Relaxed structures: RbAgCuBr4

Biaxial strain was applied to RbAgCuBr4 in the (100) plane. Positive strain is tensile. The atoms and the rest of the lattice relaxed, so that the only stress is the imposed one.

RbAgCuBr4 (P42/mmc), unstable to distortion according to a learned potential, relaxed in PBEsol (our DFT code):
{"group": "P4_2/mmc", "cell": {"a": 7.127, "c": 9.449}, "sites": [["Ag", "2e", 0, 0, 0.25], ["Br", "8n", 0.2599, 0.2599, 0.25], ["Cu", "2f", 0.5, 0.5, 0.25], ["Rb", "2d", 0, 0.5, 0.5]]}

RbAgCuBr4 (P42/mmc), unstable to distortion according to a learned potential, relaxed in RPBE (SIESTA):
{"group": "P4_2/mmc", "cell": {"a": 7.435, "c": 9.461}, "sites": [["Ag", "2e", 0, 0, 0.25], ["Br", "8n", 0.2606, 0.2606, 0.25], ["Cu", "2f", 0.5, 0.5, 0.25], ["Rb", "2d", 0, 0.5, 0.5]]}

RbAgCuBr4 (P42/mmc), -2% biaxial strain in the (100) plane, relaxed in PBEsol (our DFT code):
{"group": "Pmmm", "cell": {"a": 6.984, "b": 7.233, "c": 9.26}, "sites": [["Ag", "2q", 0, 0, 0.2506], ["Br", "8A", 0.257, 0.2629, 0.2468], ["Cu", "2t", 0.5, 0.5, 0.2469], ["Rb", "1b", 0.5, 0, 0], ["Rb", "1g", 0, 0.5, 0.5]]}

RbAgCuBr4 (P42/mmc), -2% biaxial strain in the (100) plane, relaxed in RPBE (SIESTA):
{"group": "Pmmm", "cell": {"a": 7.286, "b": 7.552, "c": 9.271}, "sites": [["Ag", "2q", 0, 0, 0.254], ["Br", "8A", 0.2578, 0.2634, 0.2471], ["Cu", "2t", 0.5, 0.5, 0.248], ["Rb", "1b", 0.5, 0, 0], ["Rb", "1g", 0, 0.5, 0.5]]}

RbAgCuBr4 (P42/mmc), -1% biaxial strain in the (100) plane, relaxed in PBEsol (our DFT code):
{"group": "Pmmm", "cell": {"a": 7.055, "b": 7.179, "c": 9.354}, "sites": [["Ag", "2q", 0, 0, 0.2502], ["Br", "8A", 0.2584, 0.2613, 0.2485], ["Cu", "2t", 0.5, 0.5, 0.2485], ["Rb", "1b", 0.5, 0, 0], ["Rb", "1g", 0, 0.5, 0.5]]}

RbAgCuBr4 (P42/mmc), -1% biaxial strain in the (100) plane, relaxed in RPBE (SIESTA):
{"group": "Pmmm", "cell": {"a": 7.361, "b": 7.494, "c": 9.366}, "sites": [["Ag", "2q", 0, 0, 0.2518], ["Br", "8A", 0.2592, 0.2621, 0.2485], ["Cu", "2t", 0.5, 0.5, 0.2487], ["Rb", "1b", 0.5, 0, 0], ["Rb", "1g", 0, 0.5, 0.5]]}

RbAgCuBr4 (P42/mmc), +1% biaxial strain in the (100) plane, relaxed in PBEsol (our DFT code):
{"group": "Pmmm", "cell": {"a": 7.077, "b": 7.198, "c": 9.543}, "sites": [["Ag", "2q", 0, 0, 0.2502], ["Br", "8A", 0.2586, 0.2614, 0.2487], ["Cu", "2t", 0.5, 0.5, 0.2488], ["Rb", "1b", 0.5, 0, 0], ["Rb", "1g", 0, 0.5, 0.5]]}

RbAgCuBr4 (P42/mmc), +1% biaxial strain in the (100) plane, relaxed in RPBE (SIESTA):
{"group": "Pmmm", "cell": {"a": 7.376, "b": 7.509, "c": 9.555}, "sites": [["Ag", "2q", 0, 0, 0.2515], ["Br", "8A", 0.2592, 0.2622, 0.2484], ["Cu", "2t", 0.5, 0.5, 0.2489], ["Rb", "1b", 0.5, 0, 0], ["Rb", "1g", 0, 0.5, 0.5]]}

RbAgCuBr4 (P42/mmc), +2% biaxial strain in the (100) plane, relaxed in PBEsol (our DFT code):
{"group": "Pmmm", "cell": {"a": 7.029, "b": 7.269, "c": 9.638}, "sites": [["Ag", "2q", 0, 0, 0.2501], ["Br", "8A", 0.2573, 0.263, 0.2472], ["Cu", "2t", 0.5, 0.5, 0.2473], ["Rb", "1b", 0.5, 0, 0], ["Rb", "1g", 0, 0.5, 0.5]]}

RbAgCuBr4 (P42/mmc), +2% biaxial strain in the (100) plane, relaxed in RPBE (SIESTA):
{"group": "Pmmm", "cell": {"a": 7.321, "b": 7.584, "c": 9.65}, "sites": [["Ag", "2q", 0, 0, 0.252], ["Br", "8A", 0.2578, 0.2637, 0.2467], ["Cu", "2t", 0.5, 0.5, 0.2475], ["Rb", "1b", 0.5, 0, 0], ["Rb", "1g", 0, 0.5, 0.5]]}

RbAgCuBr4 (P42/mmc), +2% biaxial strain in the (100) plane, other dimensions held, relaxed in PBEsol (our DFT code):
{"group": "Pmmm", "cell": {"a": 7.127, "b": 7.269, "c": 9.638}, "sites": [["Ag", "2q", 0, 0, 0.25], ["Br", "8A", 0.2586, 0.2621, 0.2484], ["Cu", "2t", 0.5, 0.5, 0.2485], ["Rb", "1b", 0.5, 0, 0], ["Rb", "1g", 0, 0.5, 0.5]]}

RbAgCuBr4 (P42/mmc), +2% biaxial strain in the (100) plane, other dimensions held, relaxed in RPBE (SIESTA):
{"group": "Pmmm", "cell": {"a": 7.435, "b": 7.584, "c": 9.65}, "sites": [["Ag", "2q", 0, 0, 0.2509], ["Br", "8A", 0.2595, 0.2629, 0.2481], ["Cu", "2t", 0.5, 0.5, 0.2485], ["Rb", "1b", 0.5, 0, 0], ["Rb", "1g", 0, 0.5, 0.5]]}
